Relaxed structures from a DFT study of the MnP-type NiSi(010) / 3.5 N atoms per nm² / MnP-type NiSi(010) junction

They can include metastable forms and reference structures, such as a clean host or a free molecule. Learned potentials proposed many of the starting structures, and made any amorphous part.

The stack (N2Ni55Si55), relaxed in r2SCAN under constraints:
112
Lattice="7.5598 0 0 0.6486 7.5319 0 0 0 36" pbc="T T F"
Si 1.579 0.156 6.5
Si 6.043 0.783 6.5
Ni 2.607 2.285 6.5
Ni 0.377 3.708 6.5
Si 5.684 3.922 6.5
Si 2.587 4.549 6.5
Ni 6.711 6.051 6.5
Ni 4.482 7.474 6.5
Ni 0 0 8.172
Si 4.124 1.502 8.172
Si 1.027 2.13 8.172
Ni 6.333 2.343 8.172
Ni 4.104 3.766 8.172
Si 0.668 5.268 8.172
Si 5.132 5.896 8.172
Ni 2.878 6.109 8.172
Si 1.579 0.156 9.844
Si 6.043 0.783 9.844
Ni 2.607 2.285 9.844
Ni 0.377 3.708 9.844
Si 5.684 3.922 9.844
Si 2.587 4.549 9.844
Ni 6.711 6.051 9.844
Ni 4.482 7.474 9.844
Ni 7.552 0.003 11.502
Si 4.133 1.497 11.507
Si 1.014 2.142 11.515
Ni 6.325 2.352 11.518
Ni 4.109 3.766 11.503
Si 0.66 5.264 11.527
Si 5.13 5.893 11.511
Ni 2.876 6.106 11.504
Ni 2.621 2.277 13.145
Si 1.585 0.135 13.157
Si 6.018 0.79 13.186
Ni 0.37 3.718 13.221
Si 5.659 3.925 13.212
Si 2.625 4.54 13.179
Ni 6.698 6.059 13.182
Ni 4.489 7.473 13.18
Si 0.994 2.025 14.732
Si 0.74 5.336 14.785
Ni 2.92 6.145 14.825
Si 4.106 1.536 14.866
Ni 6.285 2.314 14.867
Ni 4.093 3.8 14.916
Si 5.132 5.919 14.887
Ni 8.199 7.527 14.852
Ni 0.404 3.646 16.126
Ni 2.472 2.285 16.41
Ni 6.732 6.005 16.448
Si 1.651 0.129 16.513
Si 6.167 0.783 16.585
Si 5.785 3.867 16.572
Si 2.533 4.579 16.561
Ni 3.943 0.171 16.662
N 6.917 1.343 18.13
Si 3.891 2.082 18.132
Si 0.774 2.493 18.131
N 5.159 3.306 18.13
Ni 0.827 4.847 18.129
Ni 3.068 6.142 18.133
Si 5.28 6.068 18.13
Ni 0.838 7.156 18.133
Ni 3.942 0.173 19.593
Si 6.166 0.781 19.675
Si 5.786 3.868 19.687
Si 2.53 4.578 19.704
Si 1.651 0.13 19.752
Ni 6.731 6.005 19.812
Ni 2.473 2.285 19.855
Ni 0.402 3.644 20.128
Ni 4.093 3.799 21.345
Si 4.11 1.533 21.39
Ni 6.281 2.313 21.393
Si 5.131 5.911 21.372
Ni 2.918 6.141 21.435
Ni 8.194 7.523 21.408
Si 0.985 2.022 21.524
Si 0.739 5.329 21.478
Ni 0.37 3.712 23.044
Si 1.581 0.13 23.099
Si 6.017 0.786 23.077
Ni 2.617 2.271 23.097
Si 5.658 3.918 23.055
Si 2.619 4.537 23.081
Ni 6.697 6.052 23.074
Ni 4.488 7.468 23.072
Si 4.117 1.497 24.748
Si 1.021 2.124 24.748
Ni 6.327 2.338 24.748
Ni 4.098 3.761 24.748
Si 0.661 5.263 24.748
Si 5.125 5.89 24.748
Ni 2.871 6.104 24.748
Ni 8.202 7.527 24.748
Si 1.573 0.15 26.42
Si 6.036 0.778 26.42
Ni 2.6 2.28 26.42
Ni 0.371 3.703 26.42
Si 5.677 3.916 26.42
Si 2.581 4.544 26.42
Ni 6.704 6.046 26.42
Ni 4.475 7.469 26.42
Si 4.117 1.497 28.092
Si 1.021 2.124 28.092
Ni 6.327 2.338 28.092
Ni 4.098 3.761 28.092
Si 0.661 5.263 28.092
Si 5.125 5.89 28.092
Ni 2.871 6.104 28.092
Ni 8.202 7.527 28.092

The stack (N2Ni56Si56), relaxed in r2SCAN under constraints:
114
Lattice="7.5598 0 0 0.6486 7.5319 0 0 0 36" pbc="T T F"
Si 1.579 0.156 6.5
Si 6.043 0.783 6.5
Ni 2.607 2.285 6.5
Ni 0.377 3.708 6.5
Si 5.684 3.922 6.5
Si 2.587 4.549 6.5
Ni 6.711 6.051 6.5
Ni 4.482 7.474 6.5
Ni 0 0 8.172
Si 4.124 1.502 8.172
Si 1.027 2.13 8.172
Ni 6.333 2.343 8.172
Ni 4.104 3.766 8.172
Si 0.668 5.268 8.172
Si 5.132 5.896 8.172
Ni 2.878 6.109 8.172
Si 1.579 0.156 9.844
Si 6.043 0.783 9.844
Ni 2.607 2.285 9.844
Ni 0.377 3.708 9.844
Si 5.684 3.922 9.844
Si 2.587 4.549 9.844
Ni 6.711 6.051 9.844
Ni 4.482 7.474 9.844
Ni 7.556 0.003 11.515
Si 4.128 1.508 11.507
Si 1.033 2.116 11.512
Ni 6.334 2.345 11.514
Ni 4.103 3.767 11.502
Si 0.663 5.272 11.512
Si 5.131 5.9 11.513
Ni 2.872 6.115 11.518
Si 1.563 0.165 13.202
Si 6.054 0.774 13.187
Ni 2.605 2.276 13.196
Ni 0.377 3.687 13.162
Si 5.679 3.943 13.174
Si 2.574 4.53 13.156
Ni 6.714 6.056 13.187
Ni 4.48 7.488 13.165
Ni 6.347 2.361 14.789
Ni 4.101 3.787 14.831
Si 0.66 5.23 14.831
Si 5.074 5.918 14.836
Ni 2.86 6.102 14.777
Si 4.113 1.513 14.861
Si 1.061 2.079 14.914
Ni 0.712 7.516 14.952
Si 6.009 0.835 16.385
Ni 6.664 6.009 16.399
Ni 0.335 3.62 16.485
Si 5.653 3.904 16.54
Si 2.574 4.533 16.469
Ni 2.688 2.36 16.572
Ni 4.473 7.529 16.566
Si 2.21 7.358 16.837
N 1.974 5.742 17.605
Si 7.962 5.252 18.227
N 0.937 0.624 18.35
Si 4.237 1.5 18.284
Si 1.157 2.387 18.27
Ni 6.349 2.463 18.313
Ni 4.238 3.794 18.33
Si 5.416 5.981 18.299
Ni 7.255 7.514 18.303
Ni 3.352 6.127 18.807
Si 1.715 0.269 19.972
Ni 2.791 2.324 20.048
Ni 0.527 3.748 20.01
Ni 4.049 0.052 20.125
Si 5.778 3.936 20.06
Si 2.771 4.506 20.148
Si 6.156 0.896 20.232
Ni 6.842 6.03 20.174
Ni 0.184 0.06 21.707
Si 1.205 2.174 21.707
Si 0.83 5.307 21.719
Ni 3.015 6.173 21.676
Si 4.294 1.572 21.779
Ni 6.527 2.441 21.802
Ni 4.258 3.806 21.814
Si 5.263 5.913 21.768
Si 1.748 0.2 23.401
Si 6.224 0.835 23.423
Ni 2.766 2.342 23.413
Ni 0.559 3.763 23.415
Si 5.866 3.995 23.448
Si 2.743 4.631 23.405
Ni 6.889 6.106 23.412
Ni 4.649 7.527 23.414
Ni 0.169 0.058 25.085
Si 4.293 1.56 25.085
Si 1.197 2.188 25.085
Ni 6.503 2.401 25.085
Ni 4.273 3.824 25.085
Si 0.837 5.326 25.085
Si 5.301 5.954 25.085
Ni 3.047 6.167 25.085
Ni 4.002 0 26.757
Si 1.749 0.214 26.757
Si 6.212 0.841 26.757
Ni 2.776 2.343 26.757
Ni 0.547 3.766 26.757
Si 5.853 3.98 26.757
Si 2.757 4.607 26.757
Ni 6.88 6.109 26.757
Ni 0.169 0.058 28.429
Si 4.293 1.56 28.429
Si 1.197 2.188 28.429
Ni 6.503 2.401 28.429
Ni 4.273 3.824 28.429
Si 0.837 5.326 28.429
Si 5.301 5.954 28.429
Ni 3.047 6.167 28.429

The stack (N2Ni56Si56), relaxed in r2SCAN under constraints:
114
Lattice="7.5598 0 0 0.6486 7.5319 0 0 0 36" pbc="T T F"
Si 1.579 0.156 6.5
Si 6.043 0.783 6.5
Ni 2.607 2.285 6.5
Ni 0.377 3.708 6.5
Si 5.684 3.922 6.5
Si 2.587 4.549 6.5
Ni 6.711 6.051 6.5
Ni 4.482 7.474 6.5
Ni 0 0 8.172
Si 4.124 1.502 8.172
Si 1.027 2.13 8.172
Ni 6.333 2.343 8.172
Ni 4.104 3.766 8.172
Si 0.668 5.268 8.172
Si 5.132 5.896 8.172
Ni 2.878 6.109 8.172
Si 1.579 0.156 9.844
Si 6.043 0.783 9.844
Ni 2.607 2.285 9.844
Ni 0.377 3.708 9.844
Si 5.684 3.922 9.844
Si 2.587 4.549 9.844
Ni 6.711 6.051 9.844
Ni 4.482 7.474 9.844
Ni 7.555 0.004 11.509
Si 4.126 1.507 11.521
Si 1.028 2.117 11.512
Ni 6.334 2.351 11.505
Ni 4.099 3.769 11.5
Si 0.678 5.262 11.508
Si 5.126 5.9 11.511
Ni 2.869 6.112 11.515
Si 5.725 3.937 13.147
Ni 6.738 6.077 13.144
Si 1.549 0.163 13.203
Si 6.04 0.823 13.201
Ni 2.589 2.253 13.214
Ni 0.379 3.678 13.185
Si 2.569 4.501 13.16
Ni 4.486 7.485 13.182
Ni 4.205 3.808 14.713
Ni 2.822 6.054 14.685
Si 5.194 5.951 14.833
Ni 7.489 0.015 14.883
Si 4.107 1.478 14.884
Si 1.028 2.139 14.919
Si 0.588 5.244 14.874
Ni 6.317 2.351 14.965
Si 1.275 0.281 16.694
Si 6.052 0.803 16.687
Ni 2.535 2.131 16.7
N 3.744 3.714 16.683
Ni 0.398 3.761 16.687
Si 5.572 3.873 16.69
Si 2.422 4.786 16.693
Ni 6.639 5.986 16.693
N 2.967 6.451 16.699
Ni 4.625 7.508 16.665
Ni 6.305 2.343 18.417
Ni 7.476 0.008 18.498
Si 4.098 1.457 18.488
Si 1.015 2.135 18.463
Si 0.578 5.234 18.509
Si 5.178 5.951 18.54
Ni 4.195 3.797 18.659
Ni 2.808 6.034 18.707
Si 1.535 0.145 20.183
Si 6.032 0.811 20.184
Ni 2.577 2.24 20.166
Ni 0.362 3.667 20.197
Si 5.705 3.92 20.237
Si 2.563 4.484 20.231
Ni 6.723 6.065 20.235
Ni 4.474 7.472 20.195
Si 4.115 1.494 21.855
Si 1.015 2.1 21.863
Ni 6.321 2.336 21.887
Ni 4.088 3.753 21.897
Si 0.665 5.247 21.872
Si 5.113 5.884 21.864
Ni 2.857 6.095 21.877
Ni 8.192 7.519 21.884
Si 1.568 0.141 23.544
Si 6.021 0.768 23.544
Ni 2.595 2.264 23.535
Ni 0.368 3.687 23.539
Si 5.675 3.915 23.55
Si 2.57 4.533 23.545
Ni 6.699 6.035 23.534
Ni 4.472 7.459 23.529
Si 4.11 1.488 25.207
Si 1.013 2.115 25.207
Ni 6.32 2.329 25.207
Ni 4.09 3.752 25.207
Si 0.654 5.254 25.207
Si 5.118 5.881 25.207
Ni 2.864 6.095 25.207
Ni 8.195 7.518 25.207
Si 1.565 0.141 26.879
Si 6.029 0.769 26.879
Ni 2.593 2.271 26.879
Ni 0.364 3.694 26.879
Si 5.67 3.907 26.879
Si 2.573 4.535 26.879
Ni 6.697 6.037 26.879
Ni 4.468 7.46 26.879
Si 4.11 1.488 28.551
Si 1.013 2.115 28.551
Ni 6.32 2.329 28.551
Ni 4.09 3.752 28.551
Si 0.654 5.254 28.551
Si 5.118 5.881 28.551
Ni 2.864 6.095 28.551
Ni 8.195 7.518 28.551

The stack (N2Ni55Si55), relaxed in r2SCAN under constraints:
112
Lattice="7.5598 0 0 0.6486 7.5319 0 0 0 36" pbc="T T F"
Si 1.579 0.156 6.5
Si 6.043 0.783 6.5
Ni 2.607 2.285 6.5
Ni 0.377 3.708 6.5
Si 5.684 3.922 6.5
Si 2.587 4.549 6.5
Ni 6.711 6.051 6.5
Ni 4.482 7.474 6.5
Ni 0 0 8.172
Si 4.124 1.502 8.172
Si 1.027 2.13 8.172
Ni 6.333 2.343 8.172
Ni 4.104 3.766 8.172
Si 0.668 5.268 8.172
Si 5.132 5.896 8.172
Ni 2.878 6.109 8.172
Si 1.579 0.156 9.844
Si 6.043 0.783 9.844
Ni 2.607 2.285 9.844
Ni 0.377 3.708 9.844
Si 5.684 3.922 9.844
Si 2.587 4.549 9.844
Ni 6.711 6.051 9.844
Ni 4.482 7.474 9.844
Ni 7.552 0.007 11.498
Si 4.124 1.501 11.522
Si 1.021 2.133 11.509
Ni 6.329 2.352 11.505
Ni 4.107 3.762 11.525
Si 0.663 5.272 11.509
Si 5.134 5.886 11.514
Ni 2.878 6.112 11.505
Si 2.582 4.526 13.15
Si 1.573 0.162 13.165
Si 6.04 0.828 13.2
Ni 2.582 2.258 13.185
Ni 0.371 3.711 13.176
Si 5.7 3.901 13.212
Ni 6.715 6.069 13.156
Ni 4.507 7.466 13.179
Ni 2.917 6.119 14.749
Ni 7.499 0.028 14.812
Si 4.166 1.482 14.847
Si 0.937 2.105 14.819
Ni 4.077 3.766 14.759
Si 0.694 5.33 14.799
Si 5.172 5.784 14.864
Ni 6.269 2.361 15.031
Ni 2.62 2.216 16.234
Ni 0.46 3.802 16.34
Si 1.53 0.075 16.409
Si 2.657 4.545 16.381
Ni 6.741 6.053 16.503
Ni 4.461 7.344 16.486
Si 5.931 0.677 16.556
Si 6.324 3.05 17.411
N 6.313 1.436 18.14
Si 5.151 5.728 18.141
Si 2.728 1.223 18.218
Ni 2.096 3.507 18.238
Si 0.592 5.181 18.215
Ni 2.896 6.15 18.218
Ni 0.772 7.438 18.232
N 5.216 3.95 18.371
Si 5.97 0.827 19.786
Ni 6.723 6.095 19.929
Ni 4.489 7.407 19.899
Si 1.539 0.092 20.028
Si 5.738 3.955 20.05
Si 2.647 4.548 20.077
Ni 2.624 2.218 20.224
Ni 0.415 3.768 20.153
Ni 6.286 2.31 21.514
Ni 7.495 0.029 21.631
Si 4.156 1.447 21.618
Si 0.955 2.087 21.646
Si 5.145 5.907 21.61
Ni 4.136 3.771 21.667
Si 0.689 5.336 21.659
Ni 2.892 6.14 21.684
Si 1.555 0.157 23.309
Si 6.029 0.809 23.29
Ni 2.595 2.271 23.265
Ni 0.377 3.709 23.276
Si 5.698 3.92 23.308
Si 2.589 4.543 23.31
Ni 6.709 6.064 23.301
Ni 4.478 7.469 23.312
Ni 7.554 0.002 24.968
Si 4.117 1.504 24.968
Si 1.021 2.132 24.968
Ni 6.327 2.345 24.968
Ni 4.098 3.768 24.968
Si 0.662 5.27 24.968
Si 5.125 5.898 24.968
Ni 2.872 6.111 24.968
Si 1.573 0.158 26.64
Si 6.037 0.785 26.64
Ni 2.601 2.287 26.64
Ni 0.371 3.71 26.64
Si 5.677 3.924 26.64
Si 2.581 4.551 26.64
Ni 6.705 6.053 26.64
Ni 4.476 7.476 26.64
Ni 7.554 0.002 28.312
Si 4.117 1.504 28.312
Si 1.021 2.132 28.312
Ni 6.327 2.345 28.312
Ni 4.098 3.768 28.312
Si 0.662 5.27 28.312
Si 5.125 5.898 28.312
Ni 2.872 6.111 28.312

The stack (N2Ni56Si56), relaxed in r2SCAN under constraints:
114
Lattice="7.5598 0 0 0.6486 7.5319 0 0 0 36" pbc="T T F"
Si 1.579 0.156 6.5
Si 6.043 0.783 6.5
Ni 2.607 2.285 6.5
Ni 0.377 3.708 6.5
Si 5.684 3.922 6.5
Si 2.587 4.549 6.5
Ni 6.711 6.051 6.5
Ni 4.482 7.474 6.5
Ni 0 0 8.172
Si 4.124 1.502 8.172
Si 1.027 2.13 8.172
Ni 6.333 2.343 8.172
Ni 4.104 3.766 8.172
Si 0.668 5.268 8.172
Si 5.132 5.896 8.172
Ni 2.878 6.109 8.172
Si 1.579 0.156 9.844
Si 6.043 0.783 9.844
Ni 2.607 2.285 9.844
Ni 0.377 3.708 9.844
Si 5.684 3.922 9.844
Si 2.587 4.549 9.844
Ni 6.711 6.051 9.844
Ni 4.482 7.474 9.844
Ni 0.001 0.001 11.513
Si 4.133 1.506 11.501
Si 1.025 2.125 11.517
Ni 6.333 2.347 11.52
Ni 4.096 3.769 11.503
Si 0.674 5.266 11.512
Si 5.118 5.889 11.496
Ni 2.87 6.113 11.514
Si 1.582 0.132 13.208
Si 6.059 0.77 13.182
Ni 2.62 2.284 13.162
Ni 0.381 3.711 13.187
Si 5.664 3.931 13.179
Si 2.592 4.566 13.207
Ni 6.702 6.054 13.153
Ni 4.474 7.467 13.152
Si 4.173 1.496 14.817
Si 1.088 2.099 14.841
Ni 6.348 2.346 14.777
Si 0.675 5.325 14.79
Si 5.08 5.894 14.807
Ni 0.066 0.031 14.943
Ni 4.066 3.763 14.854
Ni 2.845 6.083 14.989
Ni 7.812 3.673 16.238
Ni 6.68 6.104 16.37
Si 6.08 0.822 16.515
Ni 2.702 2.251 16.55
Si 5.655 3.939 16.501
Ni 4.577 7.521 16.504
Si 1.694 0.18 16.631
Si 2.779 4.585 16.788
N 1.204 4.537 17.723
Ni 6.338 2.351 18.125
Si 1.157 2.745 18.1
Si 8.012 6.054 18.245
N 1.78 7.198 18.248
Si 4.194 1.505 18.269
Si 5.538 5.929 18.297
Ni 4.337 3.814 18.359
Ni 3.448 6.15 18.363
Si 1.719 0.281 19.876
Ni 0.876 4.336 19.918
Si 6.08 0.87 20.023
Ni 0.327 2.046 19.973
Si 6.049 3.894 20.048
Ni 3.976 0.089 20.077
Ni 2.791 2.46 20.051
Si 3.066 4.746 20.086
Ni 6.817 6.151 20.159
Ni 0.187 0.205 21.694
Ni 3.069 6.342 21.749
Si 4.279 1.624 21.76
Ni 4.315 3.9 21.778
Si 0.885 5.488 21.784
Si 5.288 6.025 21.801
Si 1.235 2.48 21.874
Ni 6.448 2.48 21.896
Si 1.743 0.35 23.416
Si 2.805 4.756 23.429
Ni 6.902 6.216 23.441
Ni 4.003 0.102 23.478
Si 6.207 0.921 23.477
Ni 2.817 2.473 23.463
Ni 0.575 3.92 23.492
Si 5.873 4.089 23.459
Ni 0.192 0.185 25.129
Si 4.315 1.688 25.129
Si 1.219 2.315 25.129
Ni 6.525 2.528 25.129
Ni 4.296 3.951 25.129
Si 0.86 5.454 25.129
Si 5.323 6.081 25.129
Ni 3.07 6.294 25.129
Ni 4.025 0.128 26.801
Si 1.771 0.341 26.801
Si 6.235 0.968 26.801
Ni 2.798 2.471 26.801
Ni 0.569 3.894 26.801
Si 5.875 4.107 26.801
Si 2.779 4.734 26.801
Ni 6.903 6.237 26.801
Ni 0.192 0.185 28.473
Si 4.315 1.688 28.473
Si 1.219 2.315 28.473
Ni 6.525 2.528 28.473
Ni 4.296 3.951 28.473
Si 0.86 5.454 28.473
Si 5.323 6.081 28.473
Ni 3.07 6.294 28.473

The stack (N2Ni56Si56), relaxed in r2SCAN under constraints:
114
Lattice="7.5598 0 0 0.6486 7.5319 0 0 0 36" pbc="T T F"
Si 1.579 0.156 6.5
Si 6.043 0.783 6.5
Ni 2.607 2.285 6.5
Ni 0.377 3.708 6.5
Si 5.684 3.922 6.5
Si 2.587 4.549 6.5
Ni 6.711 6.051 6.5
Ni 4.482 7.474 6.5
Ni 0 0 8.172
Si 4.124 1.502 8.172
Si 1.027 2.13 8.172
Ni 6.333 2.343 8.172
Ni 4.104 3.766 8.172
Si 0.668 5.268 8.172
Si 5.132 5.896 8.172
Ni 2.878 6.109 8.172
Si 1.579 0.156 9.844
Si 6.043 0.783 9.844
Ni 2.607 2.285 9.844
Ni 0.377 3.708 9.844
Si 5.684 3.922 9.844
Si 2.587 4.549 9.844
Ni 6.711 6.051 9.844
Ni 4.482 7.474 9.844
Ni 7.554 0.009 11.512
Si 4.129 1.493 11.52
Si 1.021 2.115 11.506
Ni 6.332 2.339 11.516
Ni 4.103 3.759 11.493
Si 0.666 5.273 11.503
Si 5.123 5.906 11.516
Ni 2.865 6.124 11.526
Si 2.56 4.513 13.121
Si 1.539 0.189 13.231
Si 6.063 0.773 13.214
Ni 2.59 2.28 13.172
Ni 0.375 3.702 13.178
Si 5.69 3.914 13.154
Ni 6.737 6.05 13.165
Ni 4.479 7.486 13.191
Ni 2.888 6.063 14.649
Si 4.076 1.536 14.849
Ni 4.062 3.764 14.807
Si 5.162 5.851 14.795
Si 1.008 2.18 14.906
Ni 6.305 2.361 14.859
Si 0.705 5.272 14.871
Ni 0.064 0.033 15.032
Ni 4.44 7.466 16.318
Ni 6.769 6.02 16.402
Si 5.979 0.792 16.495
Si 5.583 3.845 16.487
Si 2.653 4.505 16.527
Ni 0.409 3.805 16.629
Ni 2.4 2.191 16.737
Si 1.397 0.06 16.927
N 3.11 6.16 17.058
Si 3.801 1.423 18.395
Ni 6.129 2.278 18.387
Si 0.837 2.381 18.407
Ni 6.046 4.767 18.378
Ni 5.919 7.322 18.375
Ni 3.884 3.624 18.484
Si 4.102 5.918 18.526
Si 7.862 5.94 18.534
N 1.434 7.276 18.584
Ni 2.374 2.279 20.135
Ni 7.837 3.893 20.056
Si 2.514 4.555 20.115
Si 1.417 0.175 20.156
Ni 4.276 7.472 20.232
Si 5.868 0.825 20.284
Si 5.481 3.816 20.279
Ni 6.521 6.057 20.446
Ni 7.406 0.066 21.847
Si 0.836 2.218 21.816
Ni 2.662 6.136 21.818
Si 3.939 1.496 21.87
Ni 6.151 2.373 21.941
Ni 3.867 3.747 21.9
Si 0.516 5.299 21.864
Si 4.87 5.862 21.903
Si 1.383 0.186 23.535
Ni 2.408 2.302 23.523
Ni 7.751 3.728 23.543
Si 2.386 4.581 23.536
Ni 6.514 6.056 23.509
Si 5.836 0.779 23.556
Si 5.484 3.936 23.56
Ni 4.273 7.477 23.559
Ni 7.361 0.018 25.208
Si 3.925 1.521 25.208
Si 0.829 2.148 25.208
Ni 6.135 2.361 25.208
Ni 3.906 3.784 25.208
Si 0.469 5.286 25.208
Si 4.933 5.914 25.208
Ni 2.679 6.127 25.208
Si 1.381 0.174 26.88
Si 5.844 0.801 26.88
Ni 2.408 2.303 26.88
Ni 7.739 3.726 26.88
Si 5.485 3.94 26.88
Si 2.389 4.567 26.88
Ni 6.512 6.069 26.88
Ni 4.283 7.492 26.88
Ni 7.361 0.018 28.552
Si 3.925 1.521 28.552
Si 0.829 2.148 28.552
Ni 6.135 2.361 28.552
Ni 3.906 3.784 28.552
Si 0.469 5.286 28.552
Si 4.933 5.914 28.552
Ni 2.679 6.127 28.552

The stack (N2Ni55Si55), relaxed in r2SCAN under constraints:
112
Lattice="7.5598 0 0 0.6486 7.5319 0 0 0 36" pbc="T T F"
Si 1.579 0.156 6.5
Si 6.043 0.783 6.5
Ni 2.607 2.285 6.5
Ni 0.377 3.708 6.5
Si 5.684 3.922 6.5
Si 2.587 4.549 6.5
Ni 6.711 6.051 6.5
Ni 4.482 7.474 6.5
Ni 0 0 8.172
Si 4.124 1.502 8.172
Si 1.027 2.13 8.172
Ni 6.333 2.343 8.172
Ni 4.104 3.766 8.172
Si 0.668 5.268 8.172
Si 5.132 5.896 8.172
Ni 2.878 6.109 8.172
Si 1.579 0.156 9.844
Si 6.043 0.783 9.844
Ni 2.607 2.285 9.844
Ni 0.377 3.708 9.844
Si 5.684 3.922 9.844
Si 2.587 4.549 9.844
Ni 6.711 6.051 9.844
Ni 4.482 7.474 9.844
Ni 7.553 0.009 11.503
Si 4.131 1.496 11.521
Si 1.022 2.128 11.503
Ni 6.327 2.348 11.509
Ni 4.106 3.759 11.513
Si 0.664 5.278 11.503
Si 5.132 5.889 11.515
Ni 2.875 6.11 11.517
Si 1.571 0.168 13.169
Si 6.047 0.817 13.212
Ni 2.596 2.262 13.167
Ni 0.359 3.711 13.151
Si 5.677 3.891 13.212
Si 2.589 4.514 13.154
Ni 6.715 6.065 13.162
Ni 4.503 7.468 13.192
Ni 2.888 6.116 14.733
Si 0.942 2.124 14.774
Ni 4.078 3.766 14.815
Si 0.695 5.298 14.795
Si 5.156 5.777 14.831
Ni 7.545 0.027 14.852
Si 4.13 1.483 14.88
Ni 6.277 2.372 14.998
Ni 2.562 2.29 16.241
Ni 0.487 3.785 16.447
Si 2.612 4.631 16.413
Ni 4.473 7.269 16.401
Si 1.626 0.211 16.478
Si 5.89 0.654 16.484
Ni 6.775 6.04 16.458
Si 6.209 3.062 17.279
N 6.118 1.465 18.06
Ni 3.487 3.558 18.108
Si 5.198 5.898 18.124
Ni 0.107 0.097 18.174
Si 1.411 2.4 18.164
Si 0.703 5.321 18.178
Ni 2.879 6.188 18.178
N 5.295 4.086 18.339
Si 5.928 0.873 19.736
Si 1.646 0.274 19.83
Si 2.612 4.627 19.906
Ni 6.783 6.151 19.883
Ni 4.513 7.39 19.852
Ni 0.468 3.803 19.982
Si 5.817 4.037 20.025
Ni 2.599 2.341 20.074
Ni 6.327 2.365 21.432
Ni 0.012 0.092 21.482
Si 4.151 1.516 21.464
Si 5.148 5.954 21.528
Si 1 2.158 21.576
Ni 4.138 3.827 21.552
Si 0.731 5.381 21.565
Ni 2.899 6.189 21.558
Ni 3.858 0.001 23.18
Si 1.587 0.21 23.189
Si 6.064 0.855 23.172
Ni 2.633 2.332 23.183
Ni 0.395 3.766 23.184
Si 5.711 3.966 23.197
Si 2.616 4.605 23.2
Ni 6.733 6.116 23.187
Ni 0.021 0.057 24.858
Si 4.145 1.559 24.858
Si 1.048 2.186 24.858
Ni 6.355 2.4 24.858
Ni 4.125 3.823 24.858
Si 0.689 5.325 24.858
Si 5.153 5.952 24.858
Ni 2.899 6.166 24.858
Si 1.6 0.212 26.53
Si 6.064 0.84 26.53
Ni 2.628 2.342 26.53
Ni 0.398 3.765 26.53
Si 5.705 3.978 26.53
Si 2.608 4.606 26.53
Ni 6.732 6.108 26.53
Ni 4.503 7.531 26.53
Ni 0.021 0.057 28.202
Si 4.145 1.559 28.202
Si 1.048 2.186 28.202
Ni 6.355 2.4 28.202
Ni 4.125 3.823 28.202
Si 0.689 5.325 28.202
Si 5.153 5.952 28.202
Ni 2.899 6.166 28.202

The stack (N2Ni56Si56), relaxed in r2SCAN under constraints:
114
Lattice="7.5598 0 0 0.6486 7.5319 0 0 0 36" pbc="T T F"
Si 1.579 0.156 6.5
Si 6.043 0.783 6.5
Ni 2.607 2.285 6.5
Ni 0.377 3.708 6.5
Si 5.684 3.922 6.5
Si 2.587 4.549 6.5
Ni 6.711 6.051 6.5
Ni 4.482 7.474 6.5
Ni 0 0 8.172
Si 4.124 1.502 8.172
Si 1.027 2.13 8.172
Ni 6.333 2.343 8.172
Ni 4.104 3.766 8.172
Si 0.668 5.268 8.172
Si 5.132 5.896 8.172
Ni 2.878 6.109 8.172
Si 1.579 0.156 9.844
Si 6.043 0.783 9.844
Ni 2.607 2.285 9.844
Ni 0.377 3.708 9.844
Si 5.684 3.922 9.844
Si 2.587 4.549 9.844
Ni 6.711 6.051 9.844
Ni 4.482 7.474 9.844
Si 4.127 1.493 11.516
Si 1.013 2.129 11.51
Ni 6.325 2.347 11.522
Ni 4.098 3.762 11.495
Si 0.672 5.259 11.516
Si 5.117 5.895 11.51
Ni 2.87 6.113 11.522
Ni 8.203 7.528 11.495
Ni 2.608 2.274 13.149
Ni 6.712 6.04 13.15
Si 1.554 0.162 13.191
Si 6.043 0.751 13.166
Ni 0.379 3.716 13.201
Si 5.659 3.927 13.191
Si 2.587 4.517 13.166
Ni 4.483 7.482 13.201
Ni 6.314 2.321 14.71
Ni 2.859 6.087 14.71
Si 1.039 2.089 14.825
Si 5.144 5.855 14.825
Ni 7.555 0.028 14.921
Si 4.092 1.532 14.883
Ni 4.1 3.794 14.921
Si 0.636 5.298 14.883
Ni 0.36 3.665 16.408
Ni 4.464 7.431 16.408
Si 5.944 0.762 16.526
Ni 2.56 2.219 16.469
Si 2.489 4.528 16.526
Ni 6.664 5.985 16.469
Si 1.412 0.183 16.829
Si 5.516 3.948 16.829
N 6.445 2.38 17.121
N 2.989 6.146 17.121
Si 3.973 3.358 18.578
Ni 1.745 3.533 18.598
Si 8.078 7.124 18.578
Ni 5.849 7.299 18.598
Ni 3.009 1.232 18.659
Si 7.17 2.741 18.704
Ni 7.114 4.998 18.659
Si 3.714 6.507 18.704
Si 4.62 1.368 20.19
Si 1.504 1.961 20.221
Si 1.165 5.134 20.19
Si 5.608 5.727 20.221
Ni 6.849 1.122 20.265
Ni 5.631 3.475 20.292
Ni 3.393 4.888 20.265
Ni 2.175 7.24 20.292
Ni 3.026 1.199 21.91
Si 7.153 2.693 21.919
Si 4.035 3.309 21.916
Ni 1.779 3.536 21.911
Ni 7.13 4.965 21.91
Si 3.697 6.459 21.919
Si 8.14 7.075 21.916
Ni 5.883 7.302 21.911
Ni 6.851 1.127 23.581
Si 4.597 1.348 23.578
Si 1.5 1.972 23.573
Ni 5.628 3.474 23.576
Ni 3.395 4.893 23.581
Si 1.141 5.114 23.578
Si 5.604 5.738 23.573
Ni 2.172 7.239 23.576
Ni 3.016 1.19 25.244
Si 7.14 2.692 25.244
Si 4.044 3.319 25.244
Ni 1.79 3.533 25.244
Ni 7.121 4.955 25.244
Si 3.684 6.458 25.244
Si 8.148 7.085 25.244
Ni 5.894 7.299 25.244
Ni 6.849 1.132 26.916
Si 4.596 1.345 26.916
Si 1.5 1.972 26.916
Ni 5.623 3.475 26.916
Ni 3.394 4.898 26.916
Si 1.14 5.111 26.916
Si 5.604 5.738 26.916
Ni 2.167 7.241 26.916
Ni 3.016 1.19 28.588
Si 7.14 2.692 28.588
Si 4.044 3.319 28.588
Ni 1.79 3.533 28.588
Ni 7.121 4.955 28.588
Si 3.684 6.458 28.588
Si 8.148 7.085 28.588
Ni 5.894 7.299 28.588
